Relaxed structures from a DFT study of interstitial H near the interface of pseudomorphic Si0.5Ge0.5 on Si(001)

They can include metastable forms and reference structures, such as a clean host or a free molecule. Learned potentials proposed many of the starting structures, and made any amorphous part.

A periodic cell (Ge60HSi180, charge +1), relaxed in r2SCAN:
241
Lattice="12.174 0 0 0 12.174 0 0 0 33.1968" pbc="T T T"
Ge 7.915 0.596 0.689
Si 11.595 1.821 0.675
Si 3.052 3.026 0.727
Si 6.678 4.269 0.671
Ge 10.349 5.478 0.665
Ge 1.84 6.677 0.713
Si 5.47 7.968 0.69
Ge 9.12 9.166 0.702
Ge 0.634 10.321 0.692
Si 4.278 11.573 0.721
Ge 0.029 0.025 2.109
Si 3.668 1.21 2.102
Ge 7.253 2.453 2.101
Ge 11.004 3.635 2.091
Si 2.425 4.823 2.103
Ge 6.08 6.112 2.051
Ge 9.789 7.321 2.126
Si 1.241 8.512 2.109
Si 4.899 9.767 2.096
Si 8.484 10.965 2.125
Si 1.881 0.606 3.494
Si 5.454 1.793 3.514
Ge 9.132 3.046 3.504
Si 0.635 4.266 3.504
Ge 4.235 5.481 3.496
Ge 7.903 6.734 3.523
Si 11.645 7.907 3.493
Ge 3.063 9.154 3.504
Si 6.688 10.364 3.508
Ge 10.322 11.559 3.505
Si 0.058 6.1 4.846
Si 6.082 -0.001 4.896
Ge 1.263 2.43 4.906
Ge 4.873 3.623 4.933
Ge 8.5 4.867 4.949
Si 3.657 7.312 4.895
Si 7.29 8.565 4.894
Ge 10.995 9.707 4.904
Si 2.471 11.006 4.901
Ge 9.718 1.221 4.976
Si 7.856 0.602 6.324
Si 11.616 1.774 6.314
Ge 10.409 5.548 6.279
Ge 1.855 6.675 6.305
Ge 5.478 7.913 6.285
Ge 9.124 9.09 6.317
Ge 0.647 10.42 6.329
Si 4.268 11.595 6.275
Si 3.05 3.059 6.359
Si 6.688 4.239 6.35
Si 11.275 3.726 7.513
Ge 3.628 1.205 7.736
Si 7.169 2.386 7.685
Si 2.498 4.867 7.734
Ge 6.083 6.064 7.749
Ge 1.209 8.53 7.734
Ge 4.848 9.778 7.7
Ge 8.538 10.978 7.724
Si 0.006 0.034 7.786
Si 9.731 7.288 7.762
H 9.999 3.377 8.339
Si 7.919 6.703 9.111
Si 10.372 11.538 9.127
Si 1.809 0.611 9.164
Si 5.43 1.846 9.163
Ge 0.691 4.264 9.183
Si 4.259 5.455 9.156
Ge 11.534 7.915 9.178
Ge 3.035 9.154 9.179
Ge 6.69 10.364 9.152
Ge 8.767 2.902 9.352
Si 4.817 3.644 10.542
Si 2.398 10.993 10.541
Ge 6.093 0.049 10.584
Ge 9.742 1.106 10.62
Si 1.262 2.405 10.575
Ge 8.465 4.938 10.594
Si 0.028 6.093 10.565
Ge 3.655 7.267 10.583
Ge 7.311 8.498 10.567
Si 10.915 9.756 10.557
Ge 0.583 10.365 11.94
Si 7.902 0.591 12.046
Ge 11.609 1.817 11.991
Si 3.041 3.049 11.969
Ge 6.618 4.226 12.001
Ge 10.382 5.49 11.965
Si 1.818 6.64 11.972
Si 5.485 7.885 11.97
Si 9.121 9.182 11.958
Ge 4.204 11.599 11.962
Ge 1.211 8.485 13.344
Ge 4.88 9.723 13.345
Si 3.641 1.257 13.36
Si 7.323 2.419 13.393
Ge 10.951 3.654 13.429
Si 2.424 4.85 13.369
Ge 6.034 6.095 13.438
Ge 9.688 7.346 13.37
Si 8.547 10.958 13.381
Si 12.157 12.149 13.393
Ge 1.823 0.616 14.75
Ge 5.47 1.828 14.786
Si 9.091 3.059 14.789
Si 0.634 4.275 14.771
Si 4.195 5.453 14.809
Si 7.903 6.665 14.795
Ge 11.539 7.947 14.808
Ge 3.056 9.076 14.795
Ge 6.719 10.367 14.785
Si 10.351 11.557 14.762
Si 6.077 0 16.201
Ge 9.72 1.215 16.165
Ge 1.215 2.465 16.197
Si 4.857 3.671 16.183
Si 8.509 4.865 16.171
Ge 0.004 6.07 16.199
Si 3.643 7.253 16.206
Ge 7.309 8.488 16.202
Si 10.939 9.785 16.191
Ge 2.438 10.949 16.203
Si 6.685 4.269 17.54
Si 7.884 0.6 17.568
Si 11.549 1.831 17.578
Si 3.071 3.054 17.576
Si 10.316 5.457 17.562
Si 1.838 6.697 17.59
Si 5.449 7.888 17.572
Si 9.15 9.141 17.573
Si 0.577 10.353 17.573
Si 4.281 11.567 17.579
Si 12.164 0.007 18.931
Si 3.658 1.22 18.93
Si 7.293 2.441 18.911
Si 10.939 3.65 18.933
Si 2.44 4.868 18.94
Si 6.083 6.078 18.929
Si 9.743 7.301 18.918
Si 1.207 8.527 18.928
Si 4.864 9.729 18.925
Si 8.512 10.956 18.929
Si 1.824 0.612 20.282
Si 5.479 1.831 20.288
Si 9.114 3.041 20.286
Si 0.602 4.259 20.283
Si 4.263 5.475 20.297
Si 7.913 6.698 20.279
Si 11.563 7.905 20.287
Si 3.035 9.136 20.285
Si 6.691 10.338 20.286
Si 10.338 11.569 20.288
Si 9.73 1.218 21.648
Si 1.213 2.435 21.643
Si 8.518 4.872 21.642
Si 0.001 6.083 21.648
Si 3.65 7.308 21.644
Si 7.304 8.518 21.646
Si 10.951 9.737 21.64
Si 2.431 10.961 21.645
Si 6.086 12.172 21.64
Si 4.87 3.651 21.654
Si 7.908 0.605 23.006
Si 11.56 1.827 23.002
Si 3.039 3.044 23.004
Si 6.697 4.263 23.008
Si 10.346 5.477 23.003
Si 1.826 6.696 23.004
Si 5.477 7.914 23.003
Si 9.13 9.129 23.004
Si 0.603 10.349 23
Si 4.259 11.568 23.001
Si 12.17 0.001 24.361
Si 3.651 1.219 24.361
Si 7.306 2.434 24.363
Si 10.956 3.653 24.363
Si 2.435 4.871 24.363
Si 6.087 6.089 24.365
Si 9.74 7.303 24.363
Si 1.215 8.524 24.36
Si 4.87 9.741 24.359
Si 8.521 10.955 24.364
Si 1.824 0.612 25.718
Si 5.478 1.827 25.719
Si 9.132 3.042 25.723
Si 0.608 4.266 25.722
Si 4.261 5.478 25.721
Si 7.915 6.695 25.723
Si 11.565 7.915 25.723
Si 3.043 9.133 25.716
Si 6.694 10.346 25.72
Si 10.346 11.566 25.723
Si 6.088 0.001 27.076
Si 9.742 1.218 27.084
Si 1.22 2.44 27.079
Si 4.874 3.652 27.08
Si 8.524 4.867 27.082
Si 0.001 6.091 27.084
Si 3.65 7.306 27.075
Si 7.305 8.521 27.08
Si 10.957 9.741 27.083
Si 2.437 10.961 27.073
Si 7.911 0.609 28.438
Si 11.572 1.829 28.44
Si 3.048 3.049 28.437
Si 6.699 4.257 28.442
Si 10.35 5.478 28.442
Si 1.829 6.702 28.441
Si 5.477 7.908 28.432
Si 9.129 9.133 28.441
Si 0.614 10.354 28.434
Si 4.261 11.568 28.433
Si 0.016 0.006 29.798
Si 3.656 1.221 29.794
Si 7.304 2.43 29.804
Si 10.964 3.653 29.802
Si 2.444 4.876 29.798
Si 6.084 6.084 29.795
Si 9.734 7.304 29.799
Si 1.222 8.534 29.796
Si 4.872 9.737 29.784
Si 8.523 10.962 29.8
Si 11.565 7.921 31.144
Si 6.69 10.349 31.148
Si 10.36 11.575 31.147
Si 1.843 0.61 31.165
Si 5.471 1.829 31.163
Si 9.136 3.038 31.156
Si 0.625 4.257 31.156
Si 4.265 5.482 31.167
Si 7.903 6.698 31.157
Si 3.054 9.137 31.154
Si 9.773 1.223 32.516
Si 1.243 2.437 32.529
Si 4.854 3.65 32.533
Si 8.491 4.857 32.502
Si 0.013 6.095 32.484
Si 3.676 7.322 32.518
Si 7.283 8.526 32.511
Si 10.96 9.749 32.495
Si 2.481 10.965 32.522
Si 6.065 12.165 32.509

A periodic cell (Ge60HSi180, charge +1), relaxed in r2SCAN:
241
Lattice="12.174 0 0 0 12.174 0 0 0 33.1968" pbc="T T T"
Ge 7.91 0.588 0.689
Si 11.591 1.812 0.674
Si 3.044 3.018 0.73
Si 6.674 4.259 0.671
Ge 10.345 5.466 0.666
Ge 1.834 6.666 0.715
Si 5.464 7.955 0.684
Ge 9.118 9.155 0.698
Ge 0.63 10.303 0.698
Si 4.271 11.564 0.722
Ge 6.074 6.102 2.048
Ge 0.029 0.013 2.104
Si 3.658 1.201 2.103
Ge 7.25 2.445 2.103
Ge 10.999 3.623 2.094
Si 2.414 4.813 2.109
Ge 9.787 7.312 2.124
Si 1.229 8.491 2.122
Si 4.89 9.75 2.087
Si 8.48 10.952 2.119
Si 1.872 0.6 3.499
Si 5.446 1.787 3.511
Ge 9.129 3.033 3.507
Si 0.626 4.254 3.514
Ge 4.23 5.472 3.494
Ge 7.899 6.725 3.514
Si 11.635 7.874 3.512
Ge 3.058 9.142 3.504
Si 6.68 10.344 3.495
Ge 10.321 11.545 3.494
Ge 1.245 2.418 4.916
Ge 4.86 3.616 4.935
Ge 8.497 4.865 4.942
Si 0.026 6.062 4.882
Si 3.646 7.299 4.895
Si 7.285 8.552 4.889
Ge 10.994 9.695 4.898
Si 2.468 10.996 4.897
Si 6.068 12.149 4.874
Ge 9.728 1.202 4.97
Si 7.847 0.573 6.282
Si 11.602 1.785 6.333
Si 6.69 4.224 6.334
Ge 10.383 5.478 6.327
Ge 1.844 6.657 6.306
Ge 5.472 7.901 6.281
Ge 9.123 9.079 6.309
Ge 0.648 10.409 6.322
Si 4.265 11.591 6.271
Si 3.038 3.053 6.359
Si 7.212 2.366 7.647
Ge 3.657 1.214 7.737
Si 11.059 3.623 7.659
Si 2.461 4.849 7.739
Ge 6.068 6.044 7.744
Ge 1.21 8.52 7.728
Ge 4.848 9.773 7.693
Ge 8.55 10.973 7.713
Si 0.018 0.027 7.774
Si 9.735 7.278 7.751
Ge 9.231 2.702 8.843
Si 5.479 1.864 9.149
Si 4.236 5.453 9.148
Si 7.892 6.772 9.088
Ge 6.688 10.392 9.137
Si 10.396 11.507 9.124
Si 1.824 0.614 9.154
Ge 0.637 4.231 9.162
Ge 11.536 7.899 9.173
Ge 3.034 9.155 9.174
H 8.77 3.928 9.803
Si 4.827 3.651 10.525
Si 2.404 10.998 10.534
Ge 6.097 0.068 10.576
Ge 9.765 1.11 10.579
Si 1.276 2.41 10.566
Si 0.044 6.08 10.55
Ge 3.657 7.272 10.578
Ge 7.296 8.545 10.575
Si 10.926 9.735 10.556
Ge 8.408 5.202 10.768
Ge 0.589 10.37 11.936
Si 7.919 0.624 12.008
Ge 11.62 1.815 11.971
Si 3.054 3.052 11.959
Ge 6.594 4.233 12.023
Ge 10.432 5.539 12.015
Si 1.822 6.642 11.967
Si 5.478 7.899 11.971
Si 9.126 9.199 11.959
Ge 4.209 11.608 11.954
Ge 1.219 8.491 13.34
Ge 4.881 9.739 13.346
Si 3.647 1.263 13.355
Si 7.338 2.426 13.391
Ge 10.956 3.646 13.425
Si 2.432 4.853 13.362
Ge 9.697 7.388 13.405
Si 8.558 10.992 13.362
Si 12.16 12.157 13.389
Ge 6.027 6.118 13.452
Ge 1.828 0.623 14.745
Ge 5.477 1.835 14.779
Si 9.098 3.069 14.792
Si 0.64 4.278 14.765
Si 4.19 5.462 14.816
Si 7.905 6.677 14.804
Ge 11.558 7.97 14.826
Ge 3.059 9.086 14.796
Ge 6.731 10.386 14.77
Si 10.356 11.569 14.759
Si 6.083 0.009 16.197
Ge 9.725 1.223 16.167
Ge 1.219 2.47 16.195
Si 4.863 3.676 16.18
Si 8.513 4.874 16.174
Ge 0.01 6.074 16.196
Si 3.643 7.264 16.209
Ge 7.312 8.508 16.2
Si 10.944 9.805 16.2
Ge 2.44 10.958 16.202
Si 6.689 4.275 17.54
Si 7.888 0.607 17.567
Si 11.555 1.839 17.579
Si 3.076 3.059 17.574
Si 10.321 5.465 17.562
Si 1.84 6.703 17.592
Si 5.452 7.9 17.571
Si 9.154 9.15 17.575
Si 0.583 10.366 17.579
Si 4.286 11.575 17.576
Si 12.167 0.017 18.935
Si 3.662 1.225 18.929
Si 7.296 2.447 18.912
Si 10.942 3.656 18.934
Si 2.444 4.872 18.939
Si 6.087 6.086 18.926
Si 9.746 7.308 18.918
Si 1.207 8.534 18.928
Si 4.866 9.737 18.925
Si 8.514 10.963 18.93
Si 1.828 0.618 20.284
Si 5.482 1.835 20.288
Si 9.117 3.046 20.286
Si 0.606 4.263 20.283
Si 4.267 5.48 20.296
Si 7.916 6.702 20.278
Si 11.565 7.91 20.288
Si 3.037 9.141 20.285
Si 6.692 10.343 20.287
Si 10.34 11.574 20.289
Si 6.087 0.002 21.641
Si 9.73 1.222 21.649
Si 1.215 2.439 21.645
Si 8.519 4.876 21.642
Si 0.002 6.087 21.647
Si 3.651 7.312 21.643
Si 7.305 8.521 21.646
Si 10.951 9.741 21.641
Si 2.432 10.965 21.645
Si 4.872 3.655 21.653
Si 7.909 0.607 23.006
Si 11.562 1.829 23.003
Si 3.041 3.046 23.004
Si 6.698 4.265 23.008
Si 10.347 5.478 23.002
Si 1.828 6.698 23.004
Si 5.478 7.915 23.003
Si 9.13 9.13 23.005
Si 0.604 10.351 23
Si 4.26 11.57 23.001
Si 12.169 0.002 24.362
Si 3.651 1.22 24.361
Si 7.305 2.435 24.364
Si 10.956 3.654 24.364
Si 2.435 4.872 24.363
Si 6.086 6.089 24.365
Si 9.74 7.303 24.363
Si 1.215 8.524 24.36
Si 4.869 9.742 24.359
Si 8.52 10.955 24.364
Si 1.824 0.611 25.718
Si 5.478 1.826 25.719
Si 9.132 3.04 25.723
Si 0.608 4.264 25.721
Si 4.261 5.476 25.722
Si 7.915 6.693 25.723
Si 11.565 7.914 25.722
Si 3.043 9.131 25.716
Si 6.694 10.345 25.721
Si 10.345 11.565 25.723
Si 9.74 1.215 27.085
Si 1.218 2.438 27.078
Si 4.871 3.649 27.081
Si 8.522 4.864 27.083
Si -0.001 6.088 27.083
Si 3.649 7.303 27.075
Si 7.304 8.518 27.08
Si 10.955 9.739 27.083
Si 2.435 10.958 27.074
Si 6.086 12.172 27.077
Si 7.909 0.605 28.439
Si 11.57 1.825 28.44
Si 3.045 3.043 28.438
Si 6.697 4.252 28.442
Si 10.348 5.474 28.441
Si 1.827 6.697 28.44
Si 5.475 7.904 28.432
Si 9.127 9.129 28.441
Si 0.612 10.35 28.434
Si 4.259 11.563 28.434
Si 0.013 0 29.798
Si 3.651 1.214 29.795
Si 7.3 2.424 29.805
Si 10.961 3.647 29.801
Si 2.44 4.87 29.797
Si 6.08 6.078 29.795
Si 9.731 7.299 29.798
Si 1.219 8.528 29.796
Si 4.869 9.731 29.784
Si 8.52 10.957 29.8
Si 11.563 7.913 31.144
Si 6.686 10.342 31.148
Si 10.357 11.568 31.147
Si 1.838 0.601 31.168
Si 5.467 1.822 31.165
Si 9.132 3.031 31.156
Si 0.621 4.25 31.155
Si 4.261 5.473 31.167
Si 7.9 6.69 31.156
Si 3.051 9.129 31.154
Si 9.768 1.215 32.517
Si 1.238 2.429 32.529
Si 4.847 3.642 32.535
Si 8.487 4.849 32.502
Si 0.008 6.086 32.485
Si 3.668 7.311 32.516
Si 7.279 8.516 32.508
Si 10.958 9.74 32.494
Si 2.475 10.952 32.525
Si 6.059 12.157 32.509

A periodic cell (Ge60HSi180, charge +1), relaxed in r2SCAN:
241
Lattice="12.174 0 0 0 12.174 0 0 0 33.1968" pbc="T T T"
Ge 7.908 0.599 0.688
Si 11.587 1.823 0.678
Si 3.042 3.027 0.732
Si 6.67 4.274 0.667
Ge 10.342 5.476 0.667
Ge 1.822 6.684 0.707
Si 5.459 7.977 0.683
Ge 9.117 9.185 0.688
Ge 0.624 10.318 0.703
Si 4.265 11.577 0.727
Ge 6.069 6.12 2.04
Ge 0.023 0.028 2.113
Si 3.648 1.211 2.114
Ge 7.246 2.459 2.096
Ge 10.994 3.633 2.102
Si 2.391 4.827 2.094
Ge 9.802 7.345 2.102
Si 1.224 8.504 2.124
Si 4.889 9.769 2.098
Si 8.479 10.972 2.126
Si 1.86 0.617 3.516
Si 5.452 1.793 3.507
Ge 9.117 3.036 3.512
Si 0.621 4.262 3.523
Ge 4.201 5.511 3.466
Ge 7.904 6.785 3.477
Si 11.634 7.887 3.519
Ge 3.051 9.159 3.506
Si 6.679 10.374 3.507
Ge 10.316 11.563 3.507
Si 6.066 0.001 4.903
Ge 1.222 2.43 4.942
Ge 4.794 3.625 4.888
Ge 8.548 4.934 4.89
Si 0.021 6.069 4.89
Si 3.633 7.318 4.9
Si 7.285 8.578 4.895
Ge 10.994 9.708 4.906
Si 2.459 11.007 4.906
Ge 9.733 1.22 4.995
Si 6.582 4.544 6.117
Si 7.875 0.538 6.312
Ge 1.837 6.668 6.314
Ge 5.457 7.946 6.279
Ge 9.132 9.068 6.317
Ge 0.644 10.417 6.337
Si 4.256 11.602 6.279
Si 11.583 1.807 6.379
Si 3.024 3.065 6.376
Ge 10.398 5.477 6.359
H 7.1 3.33 6.985
Ge 3.645 1.215 7.74
Si 10.996 3.614 7.722
Ge 1.202 8.525 7.741
Ge 4.841 9.798 7.712
Ge 8.567 10.938 7.745
Si 0.011 0.031 7.79
Si 2.451 4.859 7.75
Ge 6.056 6.123 7.788
Si 9.729 7.274 7.764
Si 7.365 2.109 7.953
Si 7.937 6.689 9.131
Si 1.818 0.617 9.169
Si 5.432 1.826 9.206
Ge 9.195 3.001 9.154
Ge 0.624 4.237 9.164
Si 4.229 5.437 9.159
Ge 11.533 7.898 9.188
Ge 3.032 9.148 9.185
Ge 6.699 10.35 9.16
Si 10.394 11.536 9.153
Ge 8.508 4.869 10.538
Si 2.404 10.993 10.544
Ge 6.108 0.022 10.613
Ge 9.772 1.145 10.601
Si 1.268 2.414 10.577
Si 4.839 3.649 10.557
Si 0.035 6.073 10.568
Ge 3.66 7.262 10.59
Ge 7.316 8.484 10.578
Si 10.923 9.742 10.565
Ge 0.591 10.358 11.946
Si 7.94 0.61 12.027
Ge 11.63 1.798 12.001
Si 3.052 3.045 11.967
Ge 6.669 4.216 11.976
Ge 10.376 5.488 11.954
Si 1.821 6.632 11.973
Si 5.491 7.875 11.976
Si 9.129 9.177 11.966
Ge 4.205 11.584 11.977
Ge 1.222 8.478 13.346
Si 3.65 1.254 13.362
Si 7.336 2.415 13.39
Ge 10.961 3.651 13.418
Si 2.436 4.845 13.37
Ge 6.059 6.076 13.423
Ge 9.695 7.337 13.371
Ge 4.888 9.711 13.356
Si 8.562 10.969 13.369
Si 12.172 12.14 13.406
Ge 1.837 0.61 14.757
Ge 5.483 1.826 14.783
Si 9.105 3.058 14.785
Si 0.64 4.271 14.767
Si 4.215 5.446 14.8
Si 7.911 6.661 14.795
Ge 11.546 7.942 14.807
Ge 3.063 9.068 14.802
Ge 6.736 10.371 14.778
Si 10.36 11.552 14.765
Ge 9.728 1.213 16.164
Ge 1.221 2.462 16.196
Si 4.867 3.666 16.181
Si 8.518 4.86 16.169
Ge 0.014 6.065 16.197
Si 3.657 7.243 16.203
Ge 7.318 8.488 16.198
Si 10.947 9.78 16.192
Ge 2.449 10.944 16.209
Si 6.086 12.172 16.198
Si 6.694 4.266 17.539
Si 7.892 0.598 17.567
Si 11.556 1.829 17.578
Si 3.079 3.052 17.574
Si 10.324 5.455 17.561
Si 1.848 6.692 17.587
Si 5.458 7.888 17.57
Si 9.157 9.137 17.573
Si 0.584 10.35 17.573
Si 4.292 11.564 17.581
Si 12.17 0.004 18.93
Si 3.664 1.218 18.928
Si 7.299 2.439 18.911
Si 10.945 3.648 18.933
Si 2.447 4.864 18.939
Si 6.091 6.076 18.926
Si 9.749 7.297 18.918
Si 1.215 8.523 18.925
Si 4.872 9.726 18.926
Si 8.518 10.954 18.927
Si 1.829 0.611 20.281
Si 5.484 1.83 20.287
Si 9.12 3.04 20.285
Si 0.607 4.257 20.282
Si 4.269 5.475 20.295
Si 7.918 6.696 20.278
Si 11.569 7.902 20.285
Si 3.04 9.135 20.284
Si 6.697 10.336 20.287
Si 10.343 11.568 20.287
Si 9.733 1.217 21.647
Si 1.216 2.433 21.642
Si 8.521 4.87 21.642
Si 0.004 6.082 21.647
Si 3.654 7.307 21.643
Si 7.308 8.516 21.646
Si 10.955 9.735 21.639
Si 2.434 10.96 21.643
Si 6.089 12.171 21.639
Si 4.873 3.651 21.653
Si 7.91 0.605 23.005
Si 11.563 1.827 23.001
Si 3.041 3.044 23.003
Si 6.699 4.263 23.007
Si 10.348 5.476 23.002
Si 1.829 6.696 23.003
Si 5.479 7.913 23.003
Si 9.133 9.128 23.004
Si 0.606 10.349 22.999
Si 4.261 11.568 23
Si 12.17 0.001 24.36
Si 3.651 1.219 24.36
Si 7.306 2.434 24.363
Si 10.957 3.653 24.363
Si 2.436 4.871 24.362
Si 6.087 6.088 24.365
Si 9.741 7.302 24.363
Si 1.216 8.524 24.359
Si 4.87 9.741 24.358
Si 8.521 10.954 24.363
Si 1.824 0.613 25.716
Si 5.478 1.828 25.718
Si 9.132 3.043 25.722
Si 0.608 4.267 25.72
Si 4.261 5.478 25.721
Si 7.914 6.696 25.723
Si 11.565 7.916 25.722
Si 3.043 9.133 25.715
Si 6.693 10.347 25.72
Si 10.345 11.567 25.722
Si 6.085 0.001 27.076
Si 9.739 1.219 27.084
Si 1.219 2.442 27.077
Si 4.872 3.652 27.08
Si 8.522 4.868 27.082
Si -0.001 6.092 27.083
Si 3.648 7.306 27.075
Si 7.302 8.522 27.079
Si 10.954 9.743 27.082
Si 2.434 10.961 27.072
Si 7.907 0.612 28.437
Si 11.57 1.832 28.437
Si 3.045 3.049 28.438
Si 6.696 4.259 28.442
Si 10.347 5.48 28.441
Si 1.826 6.704 28.44
Si 5.473 7.91 28.433
Si 9.124 9.136 28.44
Si 0.61 10.356 28.433
Si 4.257 11.569 28.433
Si 0.013 0.01 29.794
Si 3.649 1.221 29.796
Si 7.298 2.431 29.805
Si 10.96 3.654 29.8
Si 2.439 4.877 29.797
Si 6.079 6.085 29.796
Si 9.728 7.307 29.796
Si 1.216 8.535 29.795
Si 4.866 9.739 29.784
Si 8.518 10.966 29.799
Si 11.557 7.925 31.142
Si 6.682 10.354 31.147
Si 10.356 11.583 31.142
Si 1.835 0.61 31.169
Si 5.464 1.831 31.165
Si 9.13 3.042 31.155
Si 0.62 4.258 31.154
Si 4.258 5.484 31.168
Si 7.898 6.701 31.156
Si 3.046 9.14 31.154
Si 9.767 1.227 32.516
Si 1.235 2.438 32.531
Si 4.843 3.651 32.535
Si 8.486 4.861 32.501
Si 0.001 6.096 32.479
Si 3.664 7.324 32.516
Si 7.277 8.531 32.508
Si 10.959 9.759 32.488
Si 2.47 10.963 32.529
Si 6.054 12.168 32.512
